Relaxed surfaces of CsTe2La8As5Ge2Au2 (R-3m)

Miller indices refer to the conventional cell with roughly a = 4.4 Å, c = 105.7 Å. A slab's termination, or an adsorbate's site, needn't be the most stable one. Unless it was free, the lattice is the bulk crystal's, which may come from another functional.

A (1 0 -1 10) slab (15 As, 6 Au, 3 Cs, 6 Ge, 24 La and 6 Te atoms), relaxed in r2SCAN+rVV10 with the first 32 atoms held:
60
Lattice="4.4387 0 0 0 37.4493 0 0 0 31.0183" pbc="T T F"
La 2.219 3.917 12.719
As 2.219 25.924 12.888
Au 0 13.768 13.223
As 0 6.02 13.317
La 0 28.039 13.481
La 2.219 16.198 13.702
La 0 19.936 13.704
La 2.219 8.095 13.925
As 2.219 30.114 14.089
Au 2.219 22.366 14.183
As 0 10.21 14.519
La 0 32.217 14.687
La 2.219 12.263 15.135
Te 2.219 34.437 15.242
Ge 0 22.731 15.414
Cs 0 0 15.509
As 2.219 18.725 15.509
Ge 0 14.719 15.604
Te 2.219 3.012 15.776
La 2.219 25.186 15.884
La 0 5.232 16.331
As 0 27.239 16.5
Au 2.219 15.083 16.835
As 2.219 7.335 16.929
La 2.219 29.355 17.093
La 0 17.513 17.314
La 2.219 21.252 17.316
La 0 9.41 17.537
As 0 31.429 17.701
Au 0 23.681 17.795
As 2.219 11.525 18.131
La 2.219 33.532 18.299
Ge 0 20.161 8.328
La 2.219 22.508 8.726
As 0 24.601 9.327
La 2.219 26.657 9.978
La 2.219 18.654 10.14
As 0 28.731 10.514
Au 0 21.044 10.668
La 2.219 30.751 11.142
Te 0 32.999 11.477
Cs 2.219 36.147 11.595
Ge 2.219 21.468 11.825
Te 0 1.821 11.934
As 0 17.427 11.969
La 0 23.875 12.277
La 0 13.575 18.741
As 0 20.023 19.049
Te 0 35.629 19.084
Ge 2.219 15.981 19.193
Cs 2.219 1.302 19.424
Te 0 4.45 19.541
La 2.219 6.699 19.876
Au 0 16.405 20.351
As 0 8.718 20.504
La 2.219 18.795 20.878
La 2.219 10.792 21.04
As 0 12.849 21.691
La 2.219 14.941 22.292
Ge 0 17.288 22.69

A (10-14) slab (15 As, 6 Au, 3 Cs, 6 Ge, 24 La and 6 Te atoms), relaxed in r2SCAN+rVV10 with the first 26 atoms held:
60
Lattice="4.4387 0 0 0 35.5603 0 0 0 30.1541" pbc="T T F"
La 2.219 16.227 12.794
La 0 24.03 12.953
La 0 4.956 13.141
La 2.219 31.158 13.209
La 2.219 12.084 13.398
La 0 19.887 13.556
As 2.219 25.916 13.973
As 2.219 6.894 14.154
Te 0 33.219 14.204
Ge 0 14.392 14.356
Au 2.219 22.169 14.519
La 0 27.867 14.984
Cs 2.219 0.554 15.077
As 2.219 18.334 15.077
La 0 8.802 15.171
Au 2.219 14.5 15.636
Ge 0 22.276 15.798
Te 0 3.449 15.95
As 2.219 29.775 16
As 2.219 10.753 16.181
La 0 16.781 16.598
La 2.219 24.585 16.756
La 2.219 5.51 16.945
La 0 31.712 17.013
La 0 12.638 17.202
La 2.219 20.441 17.36
Te 0 2.987 7.921
Ge 0 21.25 8.337
La 2.219 23.46 9.224
La 2.219 4.582 9.326
La 2.219 19.378 9.799
As 0 25.414 10.244
Cs 0 0.398 10.435
As 0 6.493 10.546
Au 0 21.602 10.808
As 0 17.798 11.339
La 2.219 27.284 11.308
La 2.219 8.289 11.497
Au 0 13.967 11.827
Ge 2.219 21.778 12.027
Te 2.219 2.877 12.054
As 0 29.296 12.222
As 0 10.252 12.493
As 0 26.417 17.661
As 0 7.373 17.932
Ge 2.219 14.89 18.127
Te 2.219 33.791 18.1
Au 0 22.701 18.327
La 2.219 28.38 18.657
La 2.219 9.384 18.846
As 0 18.871 18.815
Au 0 15.066 19.347
As 0 30.176 19.608
Cs 0 0.71 19.719
As 0 11.255 19.91
La 2.219 17.29 20.355
La 2.219 32.086 20.828
La 2.219 13.208 20.93
Ge 0 15.418 21.817
Te 0 33.681 22.233

A (10-17) slab (15 As, 6 Au, 3 Cs, 6 Ge, 24 La and 6 Te atoms), relaxed in r2SCAN+rVV10 with the first 33 atoms held:
60
Lattice="4.4387 0 0 -2.2194 36.3141 0 0 0 30.672" pbc="T T F"
Au 0 13.927 12.568
La 0 24.074 12.626
La 2.219 8.212 12.703
Te 0 33.343 12.908
La 2.219 16.297 13.286
As 2.219 26.056 13.444
Cs 0 0 13.474
As 0 10.258 13.503
La 0 20.017 13.661
Te 2.219 2.971 14.039
La 0 28.102 14.244
La 2.219 12.24 14.321
Au 2.219 22.387 14.379
La 0 5.125 14.812
Ge 0 14.636 15.032
As 2.219 30.106 15.056
As 2.219 18.632 15.336
As 2.219 7.158 15.616
Ge 0 22.627 15.64
La 0 32.139 15.86
Au 2.219 14.877 16.293
La 0 9.162 16.428
La 2.219 25.024 16.351
Te 2.219 34.293 16.633
La 0 17.247 17.011
Cs 2.219 0.949 17.198
As 2.219 11.208 17.228
As 0 27.005 17.169
La 2.219 20.966 17.386
Te 0 3.92 17.764
La 0 13.189 18.046
La 2.219 29.051 17.969
Au 0 23.336 18.104
Ge 0 20.805 8.324
La 2.219 23.088 8.974
Cs 0 35.661 9.669
As 0 25.137 9.773
La 2.219 19.109 9.983
Te 0 2.171 10.053
La 2.219 27.1 10.64
Au 0 21.425 10.746
La 2.219 4.174 11.166
As 0 29.167 11.355
As 0 17.701 11.677
As 0 6.21 11.926
Ge 2.219 21.734 11.942
La 2.219 31.049 12.268
La 2.219 6.137 18.458
As 0 30.955 18.63
Ge 2.219 15.534 18.728
As 0 19.564 18.992
As 0 8.105 19.276
La 2.219 33.11 19.564
Au 0 15.833 19.923
La 2.219 10.138 20.032
Te 0 34.986 20.485
La 2.219 18.156 20.689
As 0 12.127 20.886
La 2.219 14.16 21.699
Ge 0 16.457 22.34

A (10-11) slab (15 As, 6 Au, 3 Cs, 6 Ge, 24 La and 6 Te atoms), relaxed in r2SCAN+rVV10 with the first 37 atoms held:
60
Lattice="4.4387 0 0 -2.2194 35.2123 0 0 0 32.1004" pbc="T T F"
La 2.219 8.189 12.591
Te 2.219 2.784 12.788
La 0 30.627 13.057
As 0 25.333 13.249
Au 0 21.549 13.387
As 0 17.676 13.528
Au 0 13.804 13.669
As 0 10.02 13.807
La 0 4.726 14
Te 2.219 32.568 14.268
La 2.219 27.163 14.465
Ge 2.219 21.517 14.671
La 2.219 15.968 14.873
La 2.219 11.784 15.025
As 2.219 6.542 15.216
Cs 2.219 0.14 15.449
As 0 28.95 15.682
La 0 23.708 15.873
La 0 19.524 16.025
Ge 0 13.975 16.227
La 0 8.329 16.433
Te 0 2.924 16.63
La 2.219 30.766 16.898
As 2.219 25.472 17.091
Au 2.219 21.688 17.229
As 2.219 17.816 17.37
Au 2.219 13.943 17.511
As 2.219 10.159 17.649
La 2.219 4.865 17.841
Te 0 32.708 18.11
La 0 27.303 18.306
Ge 0 21.657 18.512
La 0 16.108 18.714
La 0 11.923 18.866
As 0 6.682 19.057
Cs 0 0.28 19.29
As 2.219 29.09 19.524
La 0 23.466 8.619
Te 0 3.13 8.67
As 2.219 25.265 9.494
Au 2.219 21.499 9.662
La 2.219 4.646 10.167
Ge 0 21.353 10.817
La 0 27.041 10.803
Cs 0 0.379 11.011
As 0 6.454 11.518
As 2.219 28.889 11.851
La 2.219 23.574 12.105
La 2.219 19.369 12.314
La 2.219 19.698 19.761
Ge 2.219 14.066 20.029
La 2.219 8.539 20.176
La 0 30.99 20.766
As 0 17.968 21.12
Au 0 14.111 21.261
As 0 10.287 21.425
Te 2.219 32.786 21.935
La 2.219 16.259 22.452
La 2.219 12.118 22.649
Ge 0 14.217 23.751

A (01-15) slab (15 As, 6 Au, 3 Cs, 6 Ge, 24 La and 6 Te atoms), relaxed in r2SCAN+rVV10 with the first 35 atoms held:
60
Lattice="4.4387 0 0 2.2194 35.7674 0 0 0 31.8996" pbc="T T F"
Au 4.439 17.909 12.862
As 2.219 25.333 12.911
La 4.439 4.344 12.997
La 2.219 12.14 13.114
As 4.439 21.634 13.54
La 2.219 0.659 13.629
Ge 4.439 9.902 14.009
Ge 2.219 17.603 14.109
Cs 2.219 31.636 14.059
La 4.439 26.846 14.489
As 2.219 5.87 14.577
La 4.439 15.365 15.004
La 2.219 23.161 15.121
As 4.439 2.172 15.206
Au 2.219 9.596 15.256
La 4.439 19.485 15.754
Te 4.439 34.102 15.81
As 2.219 13.408 15.95
La 4.439 7.332 16.146
Te 2.219 28.482 16.089
Au 2.219 17.221 16.644
As 4.439 24.645 16.693
La 2.219 3.655 16.779
La 4.439 11.451 16.896
As 2.219 20.946 17.322
La 2.219 35.738 17.41
Ge 2.219 9.214 17.791
Cs 4.439 30.948 17.841
Ge 4.439 16.914 17.891
La 2.219 26.158 18.271
As 4.439 5.182 18.359
La 2.219 14.677 18.786
La 4.439 22.472 18.902
As 2.219 1.483 18.988
Au 4.439 8.907 19.038
Te 2.219 0.639 7.873
La 4.439 20.764 8.597
Au 2.219 18.63 9.211
Cs 4.439 33.212 9.277
La 4.439 1.51 9.848
As 2.219 22.346 9.826
Ge 4.439 18.26 10.312
La 2.219 16.001 11.362
La 4.439 23.788 11.496
As 2.219 2.848 11.575
Te 2.219 34.71 11.867
La 2.219 20.156 12.044
As 4.439 14.085 12.184
As 4.439 12.732 19.711
Te 4.439 27.848 19.822
La 2.219 6.659 19.854
As 2.219 23.93 20.273
La 4.439 3.024 20.411
La 2.219 10.821 20.54
Ge 4.439 8.564 21.587
La 4.439 25.468 21.985
As 2.219 4.475 22.059
Au 2.219 8.181 22.669
La 4.439 6.044 23.298
Te 2.219 25.803 24.048
